Relaxed structures from a DFT study of Zn on Al's site near the interface of amorphous Al2O3 on amorphous InGaZn4O7

They can include metastable forms and reference structures, such as a clean host or a free molecule. Learned potentials proposed many of the starting structures, and made any amorphous part.

A periodic cell (Al103Ga22In22O310Zn89, charge +1), relaxed in HSE06:
546
Lattice="11 11 0 -11 11 0 0 0 25.5228" pbc="T T T"
Zn 3.567 4.382 0.022
Al -7.386 12.35 0.012
Al 3.625 12.326 0.06
Zn 3.612 15.349 0.125
Zn 0.575 1.368 0.197
O -2.422 7.774 0.184
Zn 0.557 12.335 0.202
O -5.478 14.895 0.154
O 5.556 14.899 0.205
Zn 2.333 17.881 0.205
O -2.411 18.771 0.155
Al -0.297 4.588 0.332
Zn -5.893 8.62 0.346
Al -0.304 15.606 0.328
Zn 2.244 6.984 0.387
Zn -0.468 7.902 0.445
Zn 5.096 8.627 0.354
Ga -4.369 11.504 0.47
Ga 6.64 11.486 0.522
Zn -0.459 18.885 0.529
O -4.001 9.737 0.555
O 7.022 9.723 0.552
In -3.413 5.827 0.682
O -7.795 8.804 0.725
In -3.406 16.837 0.659
O 3.21 8.839 0.773
O 3.006 5.599 1.418
O -4.983 7.207 1.418
O 6.013 7.205 1.4
Zn -2.377 13.271 1.411
Zn 8.62 13.293 1.418
O 3.011 16.63 1.43
O -7.049 12.86 1.666
O 3.977 12.851 1.71
O -0.557 1.559 1.816
O -0.562 12.55 1.833
O -3.209 14.961 2.045
O -3.21 3.975 2.078
O -0.115 4.471 2.113
O 0.885 7.597 2.101
In -3.243 8.46 2.105
In 7.75 8.453 2.099
O 6.885 12.349 2.121
O -4.146 12.352 2.083
O -0.122 15.498 2.109
O 0.838 18.61 2.136
In -5.262 14.202 2.248
In 5.746 14.19 2.3
Zn -6.522 6.53 2.395
Zn 4.471 6.524 2.368
O -2.38 17.569 2.522
Zn 1.377 5.691 2.576
O -2.347 6.585 2.554
Zn -8.627 8.876 2.562
Zn 2.378 8.909 2.624
Zn 1.369 16.734 2.559
Zn -0.255 10.897 2.821
Zn 10.709 10.891 2.762
O -1.454 9.362 2.943
O -1.457 20.351 2.94
O -9.313 10.672 3.014
O 1.698 10.69 3.032
Ga -7.937 11.961 3.03
Ga 3.066 11.963 3.072
Zn 0.344 13.811 3.147
Zn 0.338 2.791 3.163
O -6.105 15.878 3.292
O 4.868 15.872 3.32
Zn -0.499 7.699 3.546
O -7.21 7.924 3.615
O 3.808 7.911 3.619
O -4.044 9.58 3.624
O 6.969 9.585 3.628
In -2.06 15.825 3.626
Zn -0.49 18.723 3.602
In -2.05 4.826 3.651
O 2.187 2.438 3.791
O -6.605 11.02 3.843
Zn -4.699 11.64 3.844
O 2.187 13.461 3.796
O 4.416 11.018 3.862
Zn 6.324 11.646 3.879
O -5.457 13.547 4.344
O 1.979 5.446 4.446
Zn -5.701 8.928 4.442
Zn 5.299 8.946 4.436
O 5.589 13.541 4.375
O 1.957 16.486 4.442
In 3.47 3.847 4.609
Ga -2.362 10.003 4.585
Ga 8.649 10.009 4.586
O -0.782 3.391 4.691
O -0.781 14.406 4.68
In 3.42 14.879 4.656
Zn -5.241 5.704 4.848
O -0.727 11.149 4.795
O 10.284 11.167 4.76
Zn -5.227 16.714 4.828
O 0.925 8.365 4.87
O 0.931 19.404 4.917
O -1.017 6.291 5.022
O -1.045 17.312 5.005
Zn 2.614 7.306 5.072
Zn -9.945 10.355 5.094
Zn 2.615 18.332 5.088
O -3.411 5.024 5.294
Zn 0.983 10.298 5.281
O -3.333 11.42 5.34
O -3.409 16.008 5.28
O 7.689 11.411 5.375
O 6.364 7.365 5.548
O -4.667 7.363 5.565
In 0.405 4.817 5.739
Zn -6.761 11.448 5.735
Zn 4.27 11.459 5.748
In 0.384 15.847 5.73
O -2.075 8.609 5.753
O -2.056 19.629 5.766
Ga -2.89 6.861 5.91
Zn -1.582 12.539 5.93
Zn 9.423 12.528 5.948
Ga -2.861 17.863 5.9
O -6.356 15.638 6.073
O 4.645 15.629 6.099
O -5.903 9.74 6.191
O 5.111 9.731 6.206
O -8.616 11.194 6.222
O 2.415 11.228 6.216
In -4.553 14.214 6.174
In 6.456 14.215 6.203
In -0.269 7.905 6.598
In -0.256 18.966 6.637
O 1.794 3.562 6.699
O 1.811 14.598 6.666
O 3.242 7.728 6.846
Zn -4.369 10.81 6.903
Zn 6.647 10.798 6.933
O 3.247 18.732 6.863
Zn 1.507 1.642 7.049
O -5.644 12.456 7.014
O 5.386 12.451 7.032
Zn 1.526 12.674 7.03
O -2.821 13.439 7.138
Zn -5.687 8.14 7.244
Zn 5.317 8.109 7.211
O 8.198 13.453 7.164
O 0.568 6.141 7.431
O 0.725 9.479 7.444
O 0.56 17.163 7.416
Zn -8.272 9.576 7.485
Zn 2.772 9.585 7.457
O -0.305 1.45 7.621
O -0.293 12.477 7.59
O 0.737 20.407 7.645
O -2.256 6.916 7.726
O -2.253 17.925 7.727
Zn 4.683 5.101 7.965
Zn 4.694 16.124 7.984
Zn 2.336 6.774 8.235
O -4.742 15.038 8.181
O 6.262 15.043 8.207
Zn 2.319 17.799 8.252
O -4.239 9.655 8.446
Ga 1.966 3.817 8.547
O 5.598 6.749 8.521
O 6.796 9.674 8.488
Zn -1.305 13.858 8.535
Ga 1.972 14.846 8.524
Zn -1.292 2.85 8.572
O -5.393 6.765 8.552
Zn 0.039 10.832 8.635
Zn -6.77 12.172 8.577
Zn 4.243 12.187 8.583
Zn 0.029 21.836 8.702
Zn -4.017 13.361 8.8
Zn 7.01 13.365 8.822
Zn -3.69 16.634 8.823
Zn -3.686 5.629 8.852
O -7.169 10.293 8.938
O 3.839 10.306 8.92
O -8.441 13.108 8.929
O 2.566 13.135 8.895
Zn -0.738 5.705 8.969
Zn -0.751 16.721 8.95
O 3.12 5.105 9.118
In -2.682 8.517 9.134
O 3.118 16.128 9.119
In 8.357 8.528 9.153
O -2.212 15.468 9.329
O -2.204 4.469 9.361
O 0.4 15.018 9.423
O 0.404 3.989 9.464
O -1.486 10.116 9.689
O 9.504 10.145 9.779
O 2.383 7.73 9.854
O -5.324 12.395 9.936
O 5.685 12.418 9.943
O 2.386 18.725 9.891
Zn -5.298 10.24 10.094
Zn 5.733 10.266 10.116
O -2.441 13.034 10.061
O 8.578 13.046 10.116
O 1.18 10.963 10.239
O -0.524 7.108 10.274
O -9.825 10.973 10.306
O -0.548 18.125 10.269
O -3.455 7.093 10.419
Zn -5.471 7.287 10.416
Zn 5.525 7.295 10.373
O -3.465 18.1 10.401
In -8.149 9.612 10.711
In 2.858 9.617 10.682
Ga -2.424 11.366 10.812
Ga 8.585 11.4 10.915
In -8.849 12.69 11.015
In 2.145 12.693 10.966
Ga -2.57 3.682 11.13
Ga 1.116 7.248 11.06
Ga -2.581 14.67 11.089
Ga 1.087 18.266 11.066
Zn 3.475 5.099 11.214
O 4.775 8.859 11.233
Zn 3.471 16.115 11.222
O -6.234 8.853 11.268
O -4.402 14.876 11.334
Zn 0.412 4.382 11.424
Zn -0.202 9.963 11.386
O -3.81 10.374 11.358
O 7.164 10.454 11.443
Ga -5.597 13.45 11.402
Ga 5.405 13.486 11.4
O 6.611 14.903 11.378
Zn 0.403 15.405 11.385
Zn -0.209 20.985 11.444
O -7.291 14.178 11.547
O 3.703 14.192 11.516
Zn -1.998 6.945 11.718
Zn -2.026 17.95 11.717
O 3.472 11.323 11.823
O -1.411 15.93 11.832
O -1.393 4.931 11.872
O 4.938 6.152 11.915
O -7.527 11.303 11.864
O -6.067 6.156 11.96
O 1.21 8.803 12.029
O 1.718 5.759 12.062
O 0.736 13.66 12.15
O 1.706 16.777 12.062
O 1.193 19.799 12.071
O 0.747 2.644 12.233
O -1.192 11.421 12.155
O 9.821 11.438 12.273
O -1.588 8.634 12.645
O -1.611 19.649 12.644
Zn -4.545 16.293 12.732
Zn -4.535 5.323 12.787
O -2.544 2.631 12.906
O -2.545 13.622 12.857
Zn -6.29 7.86 13.006
Zn 4.721 7.854 12.957
Zn -3.249 9.566 13.014
Zn 7.737 9.578 13.052
O -5.378 12.621 13.147
O 5.615 12.654 13.147
Ga -0.813 12.973 13.106
Ga -0.807 2.003 13.222
Al 4.105 11.547 13.422
Al -6.891 11.516 13.462
O -3.007 6.241 13.64
O -3.032 17.236 13.585
Zn 0.03 8.543 13.669
Zn -0.006 19.525 13.685
Zn -1.343 5.292 13.823
Zn -1.378 16.263 13.784
O 3.016 7.525 13.885
O 3.004 18.542 13.949
Al 2.014 6.069 14.042
Zn -6.689 14.256 14.044
Al 2.002 17.077 14.015
O -4.671 8.32 14.125
O 6.301 8.336 14.107
Ga -3.883 13.431 14.094
Ga 7.097 13.456 14.115
Zn 1.565 13.697 14.125
Zn 4.296 14.267 14.056
Zn 1.594 2.698 14.164
O 2.726 15.45 14.236
O 0.211 17.637 14.229
O 2.725 4.428 14.256
O 0.231 6.646 14.252
O 4.22 10 14.336
O -7.809 12.654 14.329
O 3.18 12.67 14.303
O -4.806 15.082 14.302
O 6.164 15.094 14.349
O -0.503 3.71 14.41
O -6.802 9.974 14.411
O 0.187 12.254 14.416
O -0.489 14.718 14.362
O 0.192 1.283 14.584
O -3.772 10.622 14.59
O 7.219 10.631 14.643
O 1.24 9.604 14.793
Al 2.86 8.921 14.934
Al -3.485 18.306 14.936
O 1.192 20.572 14.886
Al -3.439 7.322 14.996
Al -8.166 8.9 15.05
Al -5.195 9.773 15.263
Al 5.776 9.774 15.263
Al 0.361 10.962 15.498
Al -10.664 10.921 15.557
O -3.188 12.886 15.732
O 7.782 12.92 15.764
O -2.042 18.887 15.753
O -1.966 7.804 15.884
O -1.283 10.394 15.917
O 4.348 5.706 16.023
O 1.832 6.001 16.018
Al -2.858 11.179 15.953
Al 8.104 11.222 16.002
Al -5.104 15.775 16.031
O 4.337 16.741 16.042
O 1.815 17.011 16.004
Al 0.175 17.655 16.041
Al -0.275 3.745 16.128
Al 0.19 6.688 16.078
O 9.713 10.468 16.074
O -6.37 14.281 16.113
Al -0.272 14.74 16.076
Al 2.959 15.462 16.136
Al 5.868 15.79 16.068
Al 2.982 4.441 16.156
O 1.473 14.254 16.234
O 4.559 14.276 16.154
O -4.182 17.381 16.244
O 1.471 3.249 16.279
O -4.158 6.366 16.276
O -5.598 11.192 16.528
O -0.941 16.39 16.53
O -0.926 5.395 16.573
O 3.185 8.438 16.583
O 5.288 11.181 16.557
O -7.999 8.432 16.733
O -4.647 8.908 16.709
O 6.358 8.933 16.718
O -3.577 15.156 16.913
O -3.627 4.154 16.982
Al -1.258 8.967 16.968
O 0.938 11.443 17.004
Al -6.105 12.809 17.05
Al -1.394 19.929 16.961
O 0.339 8.184 17.066
O -9.886 11.43 17.103
Al 4.799 12.806 17.097
O 0.154 19.071 17.105
O -1.141 13.819 17.226
O -1.114 2.78 17.272
Al 3.506 6.494 17.414
Al 1.58 12.935 17.438
Al 3.441 17.552 17.416
Al -2.527 5.432 17.499
Al -3.023 13.534 17.491
Al 7.894 13.538 17.545
Al -2.484 16.388 17.495
Al 1.706 2.097 17.593
O -3.205 11.024 17.703
O 7.664 11.122 17.735
Al -4.618 7.49 17.822
Al 6.414 7.483 17.799
Al 1.929 8.679 17.817
O -7.661 12.629 17.804
O 3.248 12.556 17.932
O 3.043 15.742 17.918
O 3.075 4.709 17.954
Al -4.882 10.298 17.99
Al 6.035 10.277 17.985
Al 1.629 19.623 17.987
O -9.655 10.463 18.145
O -4.8 13.404 18.151
O 6.096 13.37 18.209
O 5.028 6.571 18.438
O -6.031 6.601 18.471
O -3.269 6.62 18.607
O 2.431 7.224 18.625
O 9.313 9.471 18.63
O -3.194 17.633 18.563
O -1.492 9.437 18.668
O 2.345 18.189 18.692
O 2.214 10.047 18.858
O 1.06 13.851 18.854
O 1.096 2.925 18.994
O -1.832 4.623 19.036
O -1.815 15.575 19.039
Al -0.851 3.105 19.107
O -5.023 8.85 19.071
O 5.969 8.845 19.08
O -2.223 12.913 19.101
O 8.687 12.983 19.127
Al -0.812 14.058 19.087
Al -2.034 11.148 19.23
Al 8.817 11.21 19.248
O 5.053 11.154 19.337
O -5.658 11.255 19.325
Al 3.302 11.372 19.258
Al 2.444 14.985 19.338
Al 2.545 4.227 19.549
Zn -7.457 11.868 19.53
Al -5.182 14.081 19.706
Al 5.696 14.111 19.738
O 0.713 19.762 19.775
Al -1.031 19.519 19.932
O 1.143 5.343 20.046
O -4.516 15.696 20.029
O -4.536 4.684 20.059
Al -2.797 5.631 20.144
Al 5.223 5.932 20.068
Al -5.733 5.967 20.097
Al -0.993 8.516 20.07
O -7.027 14.009 20.117
O 3.882 14.102 20.097
O 1.287 16.16 20.086
Al -2.754 16.631 20.117
O 0.732 8.425 20.161
Al 2.001 7.008 20.325
O -0.315 11.26 20.263
O 10.49 11.425 20.302
Al 1.182 10.157 20.434
Al 2.319 17.725 20.371
O -1.508 17.957 20.411
O -1.642 6.998 20.468
O 3.614 5.512 20.622
Al -5.931 8.669 20.563
Al 5.035 8.65 20.567
Al -10.146 10.316 20.56
O -3.162 10.792 20.575
O 7.685 10.857 20.572
O -8.691 11.225 20.755
O 2.433 11.447 20.804
O 3.711 16.598 20.765
O -0.541 3.149 20.949
O -7.65 8.281 20.947
Al -4.792 11.363 20.89
Al 6.038 11.376 20.896
O -0.41 14.027 20.923
O 3.312 8.319 20.975
O -5.09 7.201 21.207
O 5.862 7.167 21.174
O -4.996 13.111 21.177
O 5.83 13.096 21.171
Al 0.553 4.448 21.413
Al 0.658 15.313 21.459
O -1.523 20.187 21.515
O -5.695 10.016 21.636
Al -0.352 1.578 21.709
O -1.452 9.177 21.665
O 5.262 9.99 21.668
Al -0.233 12.429 21.674
Al -6.625 13.633 21.87
Al 4.167 13.669 21.878
O 2.159 3.811 21.999
O -2.617 5.555 22.02
O -2.598 16.589 21.974
O 1.849 6.633 22.127
O 2.269 14.719 22.132
O 1.839 17.625 22.113
Al -1.944 18.351 22.112
Al -1.953 7.3 22.194
Al -2.539 10.497 22.238
Al 8.408 10.506 22.196
O 0.951 10.088 22.368
O 0.818 21.105 22.405
Al 3.289 5.333 22.492
Al -8.687 11.314 22.544
O -1.74 12.149 22.53
Al 2.346 11.324 22.601
O 9.185 12.172 22.557
Al 3.356 16.331 22.594
Al -8.013 8.077 22.715
Al 2.998 8.057 22.749
O -7.064 12.136 22.668
O 3.938 12.16 22.802
O -6.265 15.086 22.826
O 1.051 1.656 22.875
O 4.731 15.079 22.874
O -0.187 15.826 22.943
O -0.21 4.839 22.977
O -3.335 7.934 23.038
O 7.653 7.944 22.97
O -4.141 11.34 22.956
O 6.812 11.324 23
O 1.068 12.626 22.957
O 4.233 6.813 23.14
Al -5 7.238 23.091
Al 5.997 7.219 23.061
O -6.775 6.862 23.204
O -0.567 18.518 23.23
O -0.543 7.49 23.278
Al -2.04 15.636 23.318
Al -2.045 4.603 23.351
Al -0.364 9.299 23.38
O -7.776 9.858 23.438
Al -5.935 10.56 23.351
Al 5.064 10.559 23.397
O -3.421 14.412 23.383
O 7.555 14.399 23.421
O 3.262 9.836 23.486
Al -3.089 12.687 23.526
Al -0.389 20.3 23.477
Al 7.845 12.672 23.567
Al 0.796 17.373 23.62
Al 1.649 3.288 23.731
Al 0.841 6.361 23.663
O 8.968 9.944 23.848
Al 1.671 14.259 23.828
O -2.009 9.962 23.903
Al -4.934 15.237 24.008
Al 6.06 15.231 24.037
O 2.293 5.087 24.071
O -5.241 8.894 24.062
O 5.77 8.853 24.075
O 2.308 16.126 24.127
O -4.454 5.896 24.229
O 1.961 7.854 24.215
O -4.426 16.891 24.195
O 1.907 18.897 24.156
Al 7.709 8.879 24.531
Al -3.272 8.903 24.559
O -7.974 13.726 24.704
O 3.031 13.74 24.817
Al -8.885 9.565 24.994
Al 2.131 9.563 25.002
O -5.958 11.432 25.024
O 0.411 3.175 25.076
O -1.914 4.752 25.131
O 0.316 9.52 25.085
O 5.044 11.386 25.099
O 0.403 14.175 25.115
O -1.904 15.775 25.097
O 0.297 20.522 25.147
O -3.002 12.488 25.249
O 7.993 12.473 25.281
O 0.365 6.154 25.427
O 0.361 17.172 25.401
O -8.829 11.32 25.468
O 2.174 11.317 25.486
